Relaxed structures: GaAs/In0.5Al0.25Ga0.25P on AlP0.75Sb0.25(001)

Each layer is strained to the substrate's lattice, and an alloy is one quasirandom cell.

Bulk In0.5Al0.25Ga0.25P, strained in its (001) plane (4 Al, 4 Ga, 8 In and 16 P atoms), relaxed in r2SCAN+rVV10:
32
Lattice="7.9748 0 0 0 7.9748 0 0 0 11.3702" pbc="T T T"
Ga 4.026 4.019 0.652
In 7.94 4.021 0.655
In 4.025 7.938 0.658
In 7.934 7.935 0.656
P 2.105 3.988 2.01
P 1.991 0.003 2.132
P 5.872 4.098 2.129
P 5.98 7.865 2.253
In 2.035 2.036 3.606
In 5.945 2.032 3.607
In 2.034 5.942 3.606
Al 5.946 5.942 3.608
P 7.87 5.866 4.976
P 0.002 2.1 5.09
P 4.1 5.982 5.093
P 3.99 1.995 5.204
Ga 7.94 4.018 6.44
Ga 4.017 4.019 6.451
Al 4.019 7.947 6.46
In 7.938 7.939 6.45
P 1.991 4.096 7.712
P 5.979 3.995 7.819
P 2.1 7.866 7.819
P 5.868 0.005 7.929
In 2.026 2.029 9.184
Ga 5.945 2.035 9.193
Al 2.026 5.946 9.179
Al 5.952 5.955 9.188
P 0.001 5.977 10.427
P 7.865 1.992 10.542
P 3.991 5.869 10.542
P 4.095 2.097 10.655

A superlattice of the two layers (5 Al, 24 As, 29 Ga, 14 In and 24 P atoms), relaxed in r2SCAN:
96
Lattice="7.9748 0 0 0 7.9748 0 0 0 34.0428" pbc="T T T"
Ga 7.96 7.957 0.733
Ga 4.004 4 0.781
Ga 7.96 3.999 0.765
Ga 4.003 7.956 0.769
As 1.986 7.953 2.145
As 1.991 4.004 2.16
As 5.986 3.987 2.194
As 5.99 7.971 2.179
Ga 1.991 1.989 3.544
Ga 5.985 1.989 3.582
Ga 1.991 5.982 3.579
Ga 5.985 5.982 3.587
As 0.01 1.991 4.975
As 3.979 1.99 4.971
As 0.002 5.981 4.988
As 3.986 5.982 4.984
Ga 0.003 0.001 6.386
Ga 3.985 0.001 6.385
Ga 0.003 3.984 6.385
Ga 3.985 3.984 6.385
As 5.982 0 7.789
As 1.992 3.986 7.796
As 5.984 3.985 7.792
As 1.994 7.974 7.792
Ga 1.991 1.99 9.198
Ga 5.984 1.99 9.198
Ga 1.991 5.982 9.199
Ga 5.984 5.983 9.199
As 0.001 1.984 10.61
As 3.987 1.991 10.594
As 0.003 5.989 10.615
As 3.986 5.982 10.599
Ga 0.003 0.002 12.041
Ga 3.985 0.002 12.002
Ga 0.003 3.983 12.004
Ga 3.985 3.983 11.997
As 2.016 0.008 13.44
As 5.96 0.003 13.425
As 1.998 3.976 13.408
As 5.978 3.984 13.393
Ga 5.963 2.008 14.819
Ga 2.014 5.965 14.816
Ga 5.963 5.966 14.808
Ga 2.015 2.007 14.856
As 7.957 1.99 16.196
As 3.992 5.902 16.241
As 7.972 5.983 16.16
As 4.009 2.075 16.278
Ga 4.006 4.007 17.764
In 7.952 4.004 17.804
In 4.009 7.959 17.81
In 7.948 7.956 17.814
P 2.11 3.992 19.151
P 5.86 4.082 19.236
P 1.992 0.007 19.292
P 5.977 7.88 19.38
In 2.038 2.044 20.745
In 5.941 2.037 20.736
In 2.036 5.943 20.743
Al 5.942 5.939 20.709
P 7.861 5.864 22.083
P 7.974 2.104 22.209
P 4.109 5.983 22.205
P 3.993 1.998 22.329
Ga 7.937 4.022 23.549
Ga 4.021 4.024 23.56
Al 4.021 7.946 23.566
In 7.934 7.937 23.553
P 1.992 4.1 24.807
P 5.978 3.998 24.918
P 2.1 7.867 24.914
P 5.866 0.006 25.028
In 2.029 2.033 26.272
Ga 5.944 2.04 26.279
Al 2.028 5.947 26.265
Al 5.95 5.955 26.274
P 0.001 5.974 27.494
P 7.864 1.996 27.617
P 3.992 5.862 27.622
P 4.099 2.106 27.741
Ga 4.03 4.025 29.114
In 7.938 4.025 29.091
In 4.028 7.936 29.085
In 7.929 7.932 29.08
P 2.09 3.991 30.45
P 1.989 -0.001 30.534
P 5.89 4.108 30.584
P 5.98 7.853 30.672
In 2.014 2.018 32.011
In 5.965 2.015 32.013
In 2.012 5.959 32.02
Al 5.963 5.96 32.058
P 0.002 2.009 33.526
P 4.077 5.974 33.488
P 7.887 5.956 33.45
P 3.989 1.995 33.563
